Relaxed structures from a DFT study of O at the Σ3 (110) twist grain boundary in bcc Mo

They can include metastable forms and reference structures, such as a clean host or a free molecule. Learned potentials proposed many of the starting structures, and made any amorphous part.

A periodic cell (Mo156O), relaxed in r2SCAN with the first 24 atoms held:
157
Lattice="7.7178 5.4573 0 -7.7178 5.4573 0 -1.2939 -1.0299 29.1011" pbc="T T T"
Mo -3.859 4.106 0.008
Mo 3.859 4.106 0.008
Mo -3.859 6.834 0.008
Mo 3.859 6.834 0.008
Mo -1.278 2.285 0.075
Mo 1.276 3.164 0.08
Mo -1.278 5.014 0.075
Mo 6.44 5.014 0.075
Mo -6.442 5.892 0.08
Mo 1.276 5.893 0.08
Mo -1.278 7.742 0.075
Mo 1.276 8.621 0.08
Mo -3.873 1.317 26.81
Mo 1.288 2.204 26.816
Mo -3.873 4.046 26.81
Mo 3.845 4.046 26.81
Mo -6.43 4.932 26.816
Mo 1.288 4.933 26.816
Mo -3.873 6.774 26.81
Mo 1.288 7.661 26.816
Mo -1.293 0.379 26.88
Mo -1.293 3.108 26.88
Mo -1.293 5.836 26.88
Mo -1.293 8.565 26.88
Mo -0.009 1.379 2.279
Mo 2.566 2.294 2.266
Mo -2.583 3.197 2.266
Mo -0.009 4.108 2.28
Mo -5.152 5.022 2.266
Mo 2.566 5.022 2.266
Mo -2.583 5.927 2.266
Mo 5.135 5.926 2.266
Mo -0.009 6.837 2.28
Mo 2.566 7.751 2.266
Mo -2.583 8.656 2.266
Mo -0.009 9.565 2.281
Mo -1.304 2.308 4.489
Mo 1.271 3.212 4.488
Mo -3.875 4.124 4.483
Mo 3.842 4.124 4.483
Mo -1.305 5.037 4.489
Mo 6.414 5.037 4.489
Mo -6.446 5.94 4.488
Mo 1.271 5.941 4.489
Mo -3.876 6.853 4.483
Mo 3.842 6.853 4.483
Mo -1.305 7.765 4.49
Mo 1.271 8.669 4.488
Mo -0.027 1.412 6.712
Mo 2.549 2.32 6.713
Mo -2.602 3.231 6.711
Mo -0.027 4.141 6.712
Mo -5.17 5.05 6.713
Mo 2.549 5.049 6.713
Mo -2.602 5.96 6.711
Mo 5.116 5.959 6.71
Mo -0.025 6.87 6.713
Mo 2.549 7.779 6.714
Mo -2.601 8.689 6.71
Mo -0.027 9.597 6.713
Mo -1.322 2.339 8.932
Mo 1.254 3.246 8.931
Mo -3.894 4.155 8.942
Mo 3.824 4.155 8.94
Mo -1.321 5.071 8.935
Mo 6.396 5.067 8.937
Mo -6.463 5.97 8.933
Mo 1.254 5.975 8.933
Mo -3.894 6.883 8.941
Mo 3.822 6.884 8.938
Mo -1.322 7.796 8.94
Mo 1.253 8.701 8.938
Mo -0.041 1.45 11.13
Mo -0.04 4.186 11.137
Mo 2.531 2.353 11.156
Mo -2.625 3.262 11.151
Mo -5.191 5.077 11.168
Mo 2.536 5.087 11.152
Mo -2.623 5.987 11.162
Mo 5.098 5.983 11.154
Mo -0.04 6.907 11.153
Mo 2.527 7.809 11.166
Mo -2.62 8.709 11.156
Mo -0.044 9.63 11.154
Mo -1.355 2.42 13.294
Mo 1.242 3.299 13.328
Mo 6.396 5.113 13.338
Mo -6.486 6.011 13.333
Mo 3.811 4.144 13.409
Mo -3.923 4.151 13.439
Mo -1.326 5.129 13.357
Mo 1.235 5.998 13.37
Mo -3.906 6.868 13.425
Mo 3.805 6.877 13.417
Mo -1.332 7.841 13.355
Mo 1.226 8.719 13.395
Mo -0.147 1.587 15.42
Mo -0.053 4.108 15.646
Mo -0.045 9.465 15.632
Mo -2.646 2.218 15.72
Mo 2.539 3.066 15.728
Mo -2.636 4.941 15.727
Mo 5.076 4.913 15.7
Mo -5.196 5.772 15.735
Mo 2.542 5.789 15.737
Mo -0.034 6.79 15.678
Mo -2.623 7.644 15.723
Mo -5.159 3.039 15.767
O -7.203 5.684 16.695
Mo -1.31 0.348 17.921
Mo -1.302 3.097 17.932
Mo 3.848 3.988 17.939
Mo 1.265 4.893 17.948
Mo -1.311 5.818 17.949
Mo 1.27 2.224 17.958
Mo -3.848 3.975 17.977
Mo -3.882 6.718 17.961
Mo 3.849 6.699 17.962
Mo 1.264 7.612 17.96
Mo -1.318 8.523 17.957
Mo -6.322 4.737 18.17
Mo -0.003 1.261 20.169
Mo -2.566 2.166 20.171
Mo -5.112 3.025 20.235
Mo 2.556 3.084 20.161
Mo -0.017 3.996 20.169
Mo -2.571 4.902 20.181
Mo 5.138 4.907 20.164
Mo -5.138 5.812 20.207
Mo 2.564 5.802 20.174
Mo -0.01 6.712 20.176
Mo -2.584 7.637 20.177
Mo -0.019 9.438 20.202
Mo -1.29 0.364 22.409
Mo -3.851 1.259 22.419
Mo 1.277 2.184 22.405
Mo -1.288 3.089 22.405
Mo -3.857 4.001 22.41
Mo 3.854 4.006 22.407
Mo -6.437 4.902 22.415
Mo 1.279 4.904 22.403
Mo -1.292 5.82 22.412
Mo -3.862 6.74 22.409
Mo 1.277 7.631 22.412
Mo -1.299 8.548 22.414
Mo -0.007 1.288 24.624
Mo -2.575 2.191 24.623
Mo -5.149 3.105 24.616
Mo 2.566 3.108 24.612
Mo -7.726 4.018 24.626
Mo -0.008 4.018 24.621
Mo -2.573 4.919 24.626
Mo 5.144 4.916 24.626
Mo -5.151 5.837 24.615
Mo 2.564 5.836 24.613
Mo -0.008 6.745 24.626
Mo -2.575 7.647 24.623

A periodic cell (Mo156O), relaxed in r2SCAN with the first 24 atoms held:
157
Lattice="7.7178 5.4573 0 -7.7178 5.4573 0 -1.2939 -1.0299 29.1011" pbc="T T T"
Mo -3.859 4.106 0.008
Mo 3.859 4.106 0.008
Mo -3.859 6.834 0.008
Mo 3.859 6.834 0.008
Mo -1.278 2.285 0.075
Mo 1.276 3.164 0.08
Mo -1.278 5.014 0.075
Mo 6.44 5.014 0.075
Mo -6.442 5.892 0.08
Mo 1.276 5.893 0.08
Mo -1.278 7.742 0.075
Mo 1.276 8.621 0.08
Mo -3.873 1.317 26.81
Mo 1.288 2.204 26.816
Mo -3.873 4.046 26.81
Mo 3.845 4.046 26.81
Mo -6.43 4.932 26.816
Mo 1.288 4.933 26.816
Mo -3.873 6.774 26.81
Mo 1.288 7.661 26.816
Mo -1.293 0.379 26.88
Mo -1.293 3.108 26.88
Mo -1.293 5.836 26.88
Mo -1.293 8.565 26.88
Mo 0.002 1.377 2.282
Mo 2.578 2.291 2.265
Mo -2.572 3.195 2.267
Mo 0.002 4.105 2.28
Mo -5.141 5.018 2.266
Mo 2.576 5.019 2.269
Mo -2.571 5.925 2.267
Mo 5.146 5.924 2.266
Mo 0.002 6.833 2.28
Mo 2.578 7.75 2.266
Mo -2.572 8.652 2.266
Mo 0.003 9.563 2.281
Mo -1.285 2.303 4.492
Mo 1.292 3.209 4.492
Mo -3.855 4.121 4.485
Mo 3.862 4.122 4.484
Mo -1.284 5.031 4.489
Mo 6.433 5.033 4.49
Mo -6.425 5.94 4.489
Mo 1.293 5.939 4.488
Mo -3.857 6.848 4.483
Mo 3.862 6.848 4.487
Mo -1.282 7.764 4.488
Mo 1.292 8.665 4.49
Mo 0.003 1.403 6.714
Mo 2.572 2.314 6.713
Mo -2.573 3.22 6.715
Mo 0.005 4.127 6.712
Mo -5.138 5.041 6.719
Mo 2.577 5.042 6.717
Mo -2.568 5.958 6.705
Mo 5.147 5.958 6.717
Mo 0.009 6.864 6.711
Mo 2.581 7.775 6.723
Mo -2.573 8.688 6.707
Mo 0.015 9.608 6.704
Mo 1.282 3.228 8.943
Mo -3.854 4.147 8.948
Mo 3.858 4.152 8.943
Mo -1.271 5.052 8.916
Mo 6.432 5.062 8.947
Mo 1.294 5.963 8.94
Mo -3.868 6.883 8.919
Mo -1.247 7.838 8.885
Mo 1.3 8.697 8.949
Mo -1.294 2.323 8.96
Mo -6.433 5.958 8.956
Mo 3.852 6.867 8.951
Mo -2.455 6.129 10.959
Mo 0.019 6.888 11.147
Mo -0.003 1.418 11.185
Mo 2.551 2.338 11.168
Mo -2.585 3.181 11.171
Mo -0.016 4.144 11.162
Mo 2.556 5.045 11.179
Mo -5.161 5.056 11.206
Mo 5.134 5.971 11.178
Mo 2.564 7.766 11.192
Mo -2.585 8.71 11.166
Mo -0.002 9.621 11.161
O -3.344 5.173 12.423
Mo -1.309 2.345 13.396
Mo 1.245 3.214 13.399
Mo -1.32 5.094 13.395
Mo 6.411 5.077 13.39
Mo -6.493 5.945 13.423
Mo 1.229 5.918 13.396
Mo -1.289 7.826 13.361
Mo 1.221 8.639 13.405
Mo 3.832 4.072 13.45
Mo 3.816 6.753 13.481
Mo -3.894 6.854 13.491
Mo -3.998 3.818 13.706
Mo -0.042 1.261 15.717
Mo -0.041 3.993 15.7
Mo -0.06 6.712 15.687
Mo -2.628 7.597 15.729
Mo -0.047 9.444 15.71
Mo -2.612 2.099 15.793
Mo -5.209 2.989 15.833
Mo 2.53 3.024 15.769
Mo -2.622 4.847 15.79
Mo 5.099 4.86 15.756
Mo 2.535 5.738 15.769
Mo -5.177 5.754 15.788
Mo -1.317 0.32 17.973
Mo 1.244 2.155 17.968
Mo -1.321 3.054 17.969
Mo -3.894 3.955 17.992
Mo 3.825 3.956 17.97
Mo -6.473 4.881 17.971
Mo 1.241 4.878 17.962
Mo -1.327 5.787 17.956
Mo -3.897 6.691 17.97
Mo 3.825 6.677 17.986
Mo 1.238 7.601 17.974
Mo -1.325 8.511 17.959
Mo -0.032 1.252 20.179
Mo -2.598 2.161 20.188
Mo -5.177 3.068 20.188
Mo 2.541 3.068 20.18
Mo -0.031 3.982 20.178
Mo -2.598 4.893 20.186
Mo 5.119 4.889 20.186
Mo -5.176 5.797 20.182
Mo 2.543 5.793 20.183
Mo -0.032 6.708 20.176
Mo -2.6 7.621 20.181
Mo -0.034 9.437 20.181
Mo -1.308 0.358 22.414
Mo -3.881 1.27 22.408
Mo 1.261 2.174 22.408
Mo -1.308 3.086 22.413
Mo -3.88 3.999 22.408
Mo 3.838 3.998 22.407
Mo -6.457 4.903 22.409
Mo 1.26 4.903 22.407
Mo -1.309 5.815 22.414
Mo -3.88 6.729 22.407
Mo 1.26 7.631 22.407
Mo -1.308 8.542 22.412
Mo -0.017 1.287 24.625
Mo -2.585 2.189 24.625
Mo -5.162 3.104 24.614
Mo 2.556 3.104 24.612
Mo -7.735 4.015 24.625
Mo -0.017 4.015 24.625
Mo -2.586 4.918 24.624
Mo 5.133 4.918 24.623
Mo -5.162 5.833 24.614
Mo 2.556 5.833 24.612
Mo -0.017 6.744 24.624
Mo -2.585 7.646 24.625

A periodic cell (Mo156O), relaxed in r2SCAN with the first 24 atoms held:
157
Lattice="7.7178 5.4573 0 -7.7178 5.4573 0 -1.2939 -1.0299 29.1011" pbc="T T T"
Mo -3.859 4.106 0.008
Mo 3.859 4.106 0.008
Mo -3.859 6.834 0.008
Mo 3.859 6.834 0.008
Mo -1.278 2.285 0.075
Mo 1.276 3.164 0.08
Mo -1.278 5.014 0.075
Mo 6.44 5.014 0.075
Mo -6.442 5.892 0.08
Mo 1.276 5.893 0.08
Mo -1.278 7.742 0.075
Mo 1.276 8.621 0.08
Mo -3.873 1.317 26.81
Mo 1.288 2.204 26.816
Mo -3.873 4.046 26.81
Mo 3.845 4.046 26.81
Mo -6.43 4.932 26.816
Mo 1.288 4.933 26.816
Mo -3.873 6.774 26.81
Mo 1.288 7.661 26.816
Mo -1.293 0.379 26.88
Mo -1.293 3.108 26.88
Mo -1.293 5.836 26.88
Mo -1.293 8.565 26.88
Mo -0.005 1.361 2.279
Mo 2.571 2.276 2.266
Mo -2.578 3.18 2.265
Mo -0.004 4.09 2.28
Mo -5.148 5.005 2.266
Mo 2.571 5.004 2.266
Mo -2.578 5.909 2.266
Mo 5.14 5.909 2.266
Mo -0.004 6.819 2.279
Mo 2.57 7.733 2.268
Mo -2.577 8.637 2.265
Mo -0.004 9.547 2.28
Mo -1.297 2.276 4.489
Mo 1.278 3.179 4.488
Mo -3.867 4.092 4.484
Mo 3.85 4.093 4.483
Mo -1.296 5.004 4.489
Mo 6.421 5.004 4.489
Mo -6.439 5.907 4.488
Mo 1.278 5.908 4.49
Mo -3.868 6.821 4.481
Mo 3.85 6.821 4.482
Mo -1.297 7.733 4.489
Mo 1.279 8.636 4.488
Mo -0.015 1.362 6.711
Mo 2.561 2.271 6.712
Mo -2.591 3.183 6.71
Mo -0.015 4.093 6.713
Mo -5.156 5 6.712
Mo 2.562 5.001 6.711
Mo -2.589 5.912 6.714
Mo 5.128 5.912 6.71
Mo -0.013 6.82 6.714
Mo 2.561 7.729 6.714
Mo -2.589 8.638 6.711
Mo -0.013 9.547 6.713
Mo -1.309 2.274 8.932
Mo 1.268 3.182 8.928
Mo -3.878 4.091 8.943
Mo 3.84 4.095 8.936
Mo -1.309 5.007 8.935
Mo 6.41 4.999 8.929
Mo -6.451 5.903 8.933
Mo 1.268 5.912 8.938
Mo -3.876 6.82 8.94
Mo 3.838 6.821 8.942
Mo -1.307 7.732 8.94
Mo 1.268 8.635 8.939
Mo -0.036 1.354 11.12
Mo 2.553 2.273 11.131
Mo -0.034 4.1 11.133
Mo -2.604 3.182 11.16
Mo -5.172 4.997 11.159
Mo 2.55 5.006 11.156
Mo -2.599 5.917 11.169
Mo 5.121 5.909 11.153
Mo -0.016 6.821 11.165
Mo 2.546 7.729 11.177
Mo -2.585 8.641 11.154
Mo -0.022 9.542 11.158
Mo -1.322 2.286 13.343
Mo 1.189 3.147 13.258
Mo 6.432 5.023 13.347
Mo -6.473 5.9 13.341
Mo -3.882 4.094 13.424
Mo 3.856 4.106 13.382
Mo -1.312 5.025 13.361
Mo 1.262 5.872 13.392
Mo -3.889 6.819 13.383
Mo 3.846 6.828 13.429
Mo -1.304 7.744 13.392
Mo 1.268 8.629 13.396
Mo 2.417 3.45 15.472
Mo -0.06 1.341 15.647
Mo -2.587 2.263 15.741
Mo -0.061 4.109 15.66
Mo -2.589 4.954 15.748
Mo 5.123 4.987 15.729
Mo -5.199 5.758 15.651
Mo 2.563 5.956 15.748
Mo -0.048 6.821 15.678
Mo -2.629 7.74 15.741
Mo -0.04 9.523 15.672
Mo -5.146 3.129 15.774
O -4.654 7.451 16.608
Mo -1.273 0.415 17.933
Mo 1.282 2.227 17.904
Mo 1.285 4.977 17.94
Mo -1.274 3.125 17.957
Mo -3.865 4.038 17.963
Mo 3.873 4.117 17.987
Mo -6.449 4.938 17.963
Mo -1.273 5.857 17.965
Mo 3.866 6.772 17.968
Mo 1.267 7.698 17.965
Mo -1.295 8.602 17.952
Mo -3.748 6.655 18.16
Mo 0.004 1.315 20.16
Mo -2.564 2.22 20.174
Mo -5.141 3.119 20.183
Mo 2.58 3.13 20.168
Mo 0.015 4.031 20.162
Mo -2.532 4.904 20.229
Mo 5.147 4.955 20.168
Mo -5.148 5.846 20.202
Mo 2.564 5.862 20.182
Mo 0.006 6.765 20.177
Mo -2.553 7.68 20.206
Mo -0.006 9.501 20.172
Mo -1.283 0.397 22.413
Mo -3.854 1.305 22.405
Mo 1.287 2.213 22.402
Mo -1.273 3.11 22.422
Mo -3.855 4.031 22.413
Mo 3.861 4.039 22.404
Mo -6.436 4.94 22.404
Mo 1.287 4.936 22.4
Mo -1.279 5.849 22.414
Mo -3.854 6.763 22.413
Mo 1.283 7.669 22.408
Mo -1.281 8.589 22.419
Mo -0.003 1.301 24.624
Mo -2.574 2.208 24.626
Mo -5.149 3.123 24.615
Mo 2.569 3.123 24.613
Mo -7.722 4.032 24.622
Mo -0.005 4.032 24.624
Mo -2.571 4.935 24.626
Mo 5.143 4.938 24.625
Mo -5.15 5.853 24.615
Mo 2.568 5.851 24.611
Mo -0.001 6.76 24.628
Mo -2.572 7.666 24.626

A periodic cell (Mo156O), relaxed in r2SCAN with the first 24 atoms held:
157
Lattice="7.7178 5.4573 0 -7.7178 5.4573 0 -1.2939 -1.0299 29.1011" pbc="T T T"
Mo -3.859 4.106 0.008
Mo 3.859 4.106 0.008
Mo -3.859 6.834 0.008
Mo 3.859 6.834 0.008
Mo -1.278 2.285 0.075
Mo 1.276 3.164 0.08
Mo -1.278 5.014 0.075
Mo 6.44 5.014 0.075
Mo -6.442 5.892 0.08
Mo 1.276 5.893 0.08
Mo -1.278 7.742 0.075
Mo 1.276 8.621 0.08
Mo -3.873 1.317 26.81
Mo 1.288 2.204 26.816
Mo -3.873 4.046 26.81
Mo 3.845 4.046 26.81
Mo -6.43 4.932 26.816
Mo 1.288 4.933 26.816
Mo -3.873 6.774 26.81
Mo 1.288 7.661 26.816
Mo -1.293 0.379 26.88
Mo -1.293 3.108 26.88
Mo -1.293 5.836 26.88
Mo -1.293 8.565 26.88
Mo 0.004 1.353 2.279
Mo 2.579 2.266 2.267
Mo -2.57 3.171 2.266
Mo 0.004 4.08 2.28
Mo -5.139 4.996 2.266
Mo 2.579 4.996 2.266
Mo -2.57 5.9 2.267
Mo 5.148 5.9 2.267
Mo 0.003 6.81 2.28
Mo 2.579 7.724 2.267
Mo -2.57 8.629 2.267
Mo 0.004 9.539 2.28
Mo -1.282 2.258 4.491
Mo 1.295 3.162 4.488
Mo -3.853 4.075 4.483
Mo 3.865 4.074 4.484
Mo -1.282 4.987 4.49
Mo 6.437 4.986 4.489
Mo -6.423 5.89 4.488
Mo 1.294 5.89 4.489
Mo -3.853 6.804 4.484
Mo 3.865 6.804 4.482
Mo -1.281 7.715 4.49
Mo 1.294 8.62 4.488
Mo 0.011 1.338 6.712
Mo 2.584 2.246 6.715
Mo -2.565 3.158 6.713
Mo 0.012 4.069 6.713
Mo -5.134 4.974 6.712
Mo 2.584 4.975 6.712
Mo -2.565 5.887 6.714
Mo 5.151 5.882 6.713
Mo 0.009 6.795 6.713
Mo 2.585 7.702 6.713
Mo -2.567 8.615 6.712
Mo 0.009 9.522 6.715
Mo -1.275 2.241 8.925
Mo 1.301 3.149 8.933
Mo -3.849 4.06 8.934
Mo 3.87 4.056 8.944
Mo -1.275 4.973 8.935
Mo 6.439 4.971 8.931
Mo -6.418 5.875 8.935
Mo 1.298 5.873 8.939
Mo -3.845 6.79 8.941
Mo 3.868 6.784 8.938
Mo -1.277 7.7 8.941
Mo 1.294 8.6 8.937
Mo 0 1.331 11.129
Mo -2.546 3.125 11.138
Mo -5.136 4.954 11.114
Mo 2.589 2.232 11.174
Mo 0.016 4.052 11.157
Mo 2.586 4.958 11.168
Mo -2.558 5.864 11.168
Mo 5.153 5.86 11.162
Mo 0.013 6.778 11.15
Mo 2.586 7.688 11.159
Mo -2.556 8.6 11.155
Mo 0.012 9.512 11.153
Mo -6.569 5.917 13.34
Mo -1.257 2.234 13.38
Mo 1.286 3.127 13.378
Mo -3.684 3.868 13.355
Mo 3.869 4.054 13.441
Mo -1.257 4.97 13.377
Mo 6.428 4.964 13.368
Mo 1.287 5.854 13.379
Mo 3.875 6.736 13.435
Mo -3.807 6.855 13.405
Mo -1.252 7.709 13.369
Mo 1.268 8.53 13.353
O -4.846 5.28 14.114
Mo -0.041 1.349 15.722
Mo 0.002 4.058 15.688
Mo -0.003 6.792 15.684
Mo -2.577 7.709 15.747
Mo 0.026 9.509 15.668
Mo -2.579 2.245 15.764
Mo -5.13 3.088 15.774
Mo 2.577 3.153 15.763
Mo -2.536 4.973 15.795
Mo 5.136 4.97 15.76
Mo 2.579 5.867 15.756
Mo -5.206 5.968 15.92
Mo 1.284 7.697 17.948
Mo -1.287 0.414 17.964
Mo 1.26 2.269 17.992
Mo -1.294 3.151 17.972
Mo -3.861 4.066 17.969
Mo 3.861 4.06 17.97
Mo -6.435 4.966 17.983
Mo 1.282 4.975 17.958
Mo -1.284 5.874 17.954
Mo -3.848 6.804 18
Mo 3.861 6.786 17.974
Mo -1.279 8.605 17.953
Mo -0.007 1.323 20.18
Mo -2.574 2.238 20.179
Mo -5.15 3.14 20.183
Mo 2.569 3.147 20.186
Mo -0.009 4.062 20.183
Mo -2.573 4.967 20.186
Mo 5.146 4.966 20.182
Mo -5.15 5.874 20.191
Mo 2.57 5.872 20.178
Mo -0.003 6.782 20.173
Mo -2.565 7.699 20.186
Mo -0.004 9.508 20.179
Mo -1.291 0.409 22.415
Mo -3.863 1.319 22.408
Mo 1.278 2.225 22.407
Mo -1.29 3.134 22.415
Mo -3.862 4.048 22.408
Mo 3.856 4.051 22.407
Mo -6.44 4.952 22.409
Mo 1.28 4.952 22.405
Mo -1.29 5.865 22.413
Mo -3.86 6.779 22.411
Mo 1.279 7.678 22.404
Mo -1.288 8.594 22.409
Mo -0.008 1.312 24.625
Mo -2.576 2.216 24.625
Mo -5.151 3.131 24.614
Mo 2.566 3.131 24.614
Mo -7.724 4.041 24.623
Mo -0.007 4.041 24.623
Mo -2.575 4.943 24.626
Mo 5.143 4.944 24.622
Mo -5.151 5.86 24.613
Mo 2.566 5.86 24.612
Mo -0.007 6.77 24.623
Mo -2.576 7.672 24.624

A periodic cell (Mo156O), relaxed in r2SCAN with the first 24 atoms held:
157
Lattice="7.7178 5.4573 0 -7.7178 5.4573 0 -1.2939 -1.0299 29.1011" pbc="T T T"
Mo -3.859 4.106 0.008
Mo 3.859 4.106 0.008
Mo -3.859 6.834 0.008
Mo 3.859 6.834 0.008
Mo -1.278 2.285 0.075
Mo 1.276 3.164 0.08
Mo -1.278 5.014 0.075
Mo 6.44 5.014 0.075
Mo -6.442 5.892 0.08
Mo 1.276 5.893 0.08
Mo -1.278 7.742 0.075
Mo 1.276 8.621 0.08
Mo -3.873 1.317 26.81
Mo 1.288 2.204 26.816
Mo -3.873 4.046 26.81
Mo 3.845 4.046 26.81
Mo -6.43 4.932 26.816
Mo 1.288 4.933 26.816
Mo -3.873 6.774 26.81
Mo 1.288 7.661 26.816
Mo -1.293 0.379 26.88
Mo -1.293 3.108 26.88
Mo -1.293 5.836 26.88
Mo -1.293 8.565 26.88
Mo 0.01 1.343 2.279
Mo 2.584 2.258 2.266
Mo -2.564 3.161 2.265
Mo 0.01 4.072 2.28
Mo -5.133 4.987 2.266
Mo 2.584 4.986 2.266
Mo -2.564 5.89 2.266
Mo 5.154 5.89 2.266
Mo 0.009 6.8 2.28
Mo 2.584 7.715 2.266
Mo -2.564 8.619 2.265
Mo 0.009 9.529 2.279
Mo -1.27 2.24 4.488
Mo 1.305 3.144 4.487
Mo -3.841 4.058 4.483
Mo 3.877 4.058 4.482
Mo -1.27 4.968 4.489
Mo 6.448 4.968 4.489
Mo -6.412 5.873 4.487
Mo 1.306 5.873 4.489
Mo -3.84 6.786 4.483
Mo 3.877 6.786 4.482
Mo -1.27 7.697 4.489
Mo 1.306 8.601 4.488
Mo 0.028 1.309 6.71
Mo 2.603 2.22 6.711
Mo -2.547 3.129 6.711
Mo 0.028 4.04 6.712
Mo -5.114 4.948 6.712
Mo 2.602 4.948 6.711
Mo -2.548 5.858 6.712
Mo 5.169 5.859 6.711
Mo 0.027 6.766 6.711
Mo 2.603 7.676 6.712
Mo -2.549 8.587 6.711
Mo 0.028 9.495 6.71
Mo -1.255 2.208 8.933
Mo 1.322 3.111 8.935
Mo -3.823 4.022 8.942
Mo 3.894 4.023 8.939
Mo -1.253 4.934 8.937
Mo 6.464 4.932 8.931
Mo -6.396 5.839 8.93
Mo 1.322 5.839 8.938
Mo -3.821 6.751 8.937
Mo 3.894 6.752 8.941
Mo -1.254 7.661 8.932
Mo 1.322 8.563 8.933
Mo 0.042 1.271 11.128
Mo -5.091 4.913 11.147
Mo 0.041 9.449 11.133
Mo 2.62 2.193 11.154
Mo -2.527 3.097 11.167
Mo 0.046 4.006 11.152
Mo 2.619 4.924 11.159
Mo -2.527 5.823 11.165
Mo 5.185 5.821 11.153
Mo 0.04 6.729 11.15
Mo 2.623 7.647 11.16
Mo -2.537 8.545 11.15
Mo -1.227 2.164 13.326
Mo 1.321 3.063 13.343
Mo 6.478 4.877 13.317
Mo -6.361 5.757 13.288
Mo -3.793 4.007 13.441
Mo 3.905 4.014 13.416
Mo -1.225 4.915 13.386
Mo 1.332 5.803 13.355
Mo -3.804 6.738 13.421
Mo 3.911 6.748 13.433
Mo -1.235 7.64 13.362
Mo 1.329 8.508 13.353
Mo 0.146 1.06 15.423
Mo 0.034 4.09 15.612
Mo 0.044 9.446 15.643
Mo -2.536 2.28 15.735
Mo -5.091 3.126 15.733
Mo 2.637 3.154 15.712
Mo 5.173 4.992 15.727
Mo -5.083 5.849 15.725
Mo 2.616 5.876 15.732
Mo 0.026 6.762 15.673
Mo -2.551 7.725 15.736
Mo -2.571 5.021 15.765
O -0.515 2.426 16.682
Mo 1.297 2.259 17.923
Mo 3.86 4.074 17.941
Mo -6.428 4.972 17.932
Mo 1.3 7.708 17.948
Mo -1.274 8.629 17.947
Mo -1.283 0.38 17.963
Mo -3.881 4.088 17.977
Mo 1.307 5.004 17.958
Mo -1.273 5.91 17.957
Mo -3.858 6.823 17.964
Mo 3.875 6.803 17.962
Mo -1.407 3.325 18.173
Mo -0.011 1.345 20.169
Mo -2.59 2.253 20.209
Mo -5.157 3.163 20.181
Mo 2.569 3.158 20.165
Mo 0.005 4.085 20.203
Mo -2.615 5.041 20.235
Mo 5.151 4.979 20.164
Mo -5.163 5.899 20.171
Mo 2.574 5.885 20.176
Mo -0.004 6.81 20.177
Mo -2.573 7.72 20.174
Mo 0.005 9.525 20.171
Mo -1.29 0.417 22.412
Mo -3.866 1.328 22.411
Mo 1.275 2.237 22.403
Mo -1.296 3.155 22.422
Mo -3.87 4.066 22.41
Mo 3.854 4.063 22.407
Mo -6.444 4.97 22.399
Mo 1.284 4.966 22.408
Mo -1.292 5.885 22.42
Mo -3.875 6.809 22.419
Mo 1.278 7.695 22.405
Mo -1.293 8.611 22.411
Mo -0.01 1.321 24.624
Mo -2.578 2.222 24.625
Mo -5.156 3.141 24.616
Mo 2.564 3.142 24.615
Mo -7.725 4.048 24.622
Mo -0.008 4.048 24.627
Mo -2.58 4.955 24.626
Mo 5.142 4.951 24.624
Mo -5.153 5.868 24.612
Mo 2.565 5.869 24.611
Mo -0.008 6.779 24.625
Mo -2.576 7.681 24.625
